Relaxed structures: RaSrS2

In RaSrS2, a fraction x of the S atoms was replaced by O. Every composition used one cell of 12 atoms with 6 of these sites, and the atoms and the lattice relaxed.

RaSrS2 (started in R-3m), relaxed in SCAN+rVV10 (VASP):
{"group": "C2/m", "cell": {"a": 7.688, "b": 4.442, "c": 7.758, "beta": 109.31}, "sites": [["Ra", "2a", 0, 0, 0], ["S", "4i", 0.2435, 0, 0.729], ["Sr", "2d", 0, 0.5, 0.5]]}

RaSrS2 (R-3m), relaxed in r2SCAN+D3(BJ) (our DFT code):
{"group": "R-3m", "cell": {"a": 4.441, "c": 21.962}, "sites": [["Ra", "3a", 0, 0, 0], ["S", "6c", 0, 0, 0.2428], ["Sr", "3b", 0, 0, 0.5]]}

Ra3Sr3S5O (Cm), relaxed in PBEsol (our DFT code):
{"group": "Cm", "cell": {"a": 7.473, "b": 12.966, "c": 7.511, "beta": 109.4}, "sites": [["O", "2a", 0.2483, 0.5, 0.269], ["Ra", "2a", 0.4808, 0.5, 0.019], ["Ra", "4b", 0.0119, 0.3431, 0.0087], ["S", "2a", 0.2362, 0, 0.7308], ["S", "4b", 0.2446, 0.33, 0.7277], ["S", "4b", 0.2575, 0.1665, 0.2706], ["Sr", "2a", 0.0275, 0.5, 0.4806], ["Sr", "4b", 0.4895, 0.3424, 0.4933]]}

Ra3Sr3S2O4 (P-1), relaxed in PBEsol (our DFT code):
{"group": "P-1", "cell": {"a": 6.863, "b": 6.977, "c": 7.08, "alpha": 80.37, "beta": 62.09, "gamma": 71.54}, "sites": [["O", "2i", 0.1157, 0.2643, 0.7787], ["O", "2i", 0.2624, 0.7252, 0.4937], ["Ra", "1f", 0.5, 0, 0.5], ["Ra", "2i", 0.1314, 0.9714, 0.1943], ["S", "2i", 0.4107, 0.2758, 0.1491], ["Sr", "1g", 0, 0.5, 0.5], ["Sr", "2i", 0.334, 0.4774, 0.7834]]}

Ra3Sr3S2O4 (P-1), relaxed in SCAN+rVV10 (VASP):
{"group": "P-1", "cell": {"a": 6.924, "b": 7.006, "c": 7.086, "alpha": 80.48, "beta": 61.57, "gamma": 71.39}, "sites": [["O", "2i", 0.1081, 0.2639, 0.7922], ["O", "2i", 0.2599, 0.7254, 0.4974], ["Ra", "1f", 0.5, 0, 0.5], ["Ra", "2i", 0.1282, 0.976, 0.1938], ["S", "2i", 0.4113, 0.275, 0.1502], ["Sr", "1g", 0, 0.5, 0.5], ["Sr", "2i", 0.3284, 0.4815, 0.7888]]}

Ra3Sr3S2O4 (P-1), relaxed in r2SCAN+D3(BJ) (our DFT code):
{"group": "P-1", "cell": {"a": 6.928, "b": 7.012, "c": 7.093, "alpha": 80.47, "beta": 61.62, "gamma": 71.46}, "sites": [["O", "2i", 0.1087, 0.2651, 0.7916], ["O", "2i", 0.2598, 0.7248, 0.4982], ["Ra", "1f", 0.5, 0, 0.5], ["Ra", "2i", 0.1287, 0.9765, 0.1933], ["S", "2i", 0.4108, 0.2756, 0.1501], ["Sr", "1g", 0, 0.5, 0.5], ["Sr", "2i", 0.3285, 0.4811, 0.7882]]}

Ra3Sr3SO5 (Cm), relaxed in PBEsol (our DFT code):
{"group": "Cm", "cell": {"a": 6.927, "b": 11.742, "c": 6.833, "beta": 109.6}, "sites": [["O", "2a", 0.4319, 0.5, 0.7465], ["O", "4b", 0.3881, 0.1686, 0.7513], ["O", "4b", 0.4435, 0.3295, 0.292], ["Ra", "2a", 0.1363, 0.5, 0.9223], ["Ra", "4b", 0.144, 0.1729, 0.9898], ["S", "2a", 0.4446, 0, 0.2961], ["Sr", "2a", 0.1242, 0, 0.4965], ["Sr", "4b", 0.2059, 0.3106, 0.4862]]}

RaSrO2 (R-3m), relaxed in r2SCAN (our DFT code):
{"group": "R-3m", "cell": {"a": 3.834, "c": 19.023}, "sites": [["O", "6c", 0, 0, 0.2424], ["Ra", "3a", 0, 0, 0], ["Sr", "3b", 0, 0, 0.5]]}

RaSrO2 (R-3m), relaxed in PBEsol (our DFT code):
{"group": "R-3m", "cell": {"a": 3.799, "c": 18.865}, "sites": [["O", "6c", 0, 0, 0.2425], ["Ra", "3a", 0, 0, 0], ["Sr", "3b", 0, 0, 0.5]]}

RaSrO2 (R-3m), relaxed in SCAN+rVV10 (VASP):
{"group": "R-3m", "cell": {"a": 3.814, "c": 18.928}, "sites": [["O", "6c", 0, 0, 0.2425], ["Ra", "3a", 0, 0, 0], ["Sr", "3b", 0, 0, 0.5]]}

RaSrO2 (R-3m), relaxed in r2SCAN+D3(BJ) (our DFT code):
{"group": "R-3m", "cell": {"a": 3.818, "c": 18.957}, "sites": [["O", "6c", 0, 0, 0.2423], ["Ra", "3a", 0, 0, 0], ["Sr", "3b", 0, 0, 0.5]]}
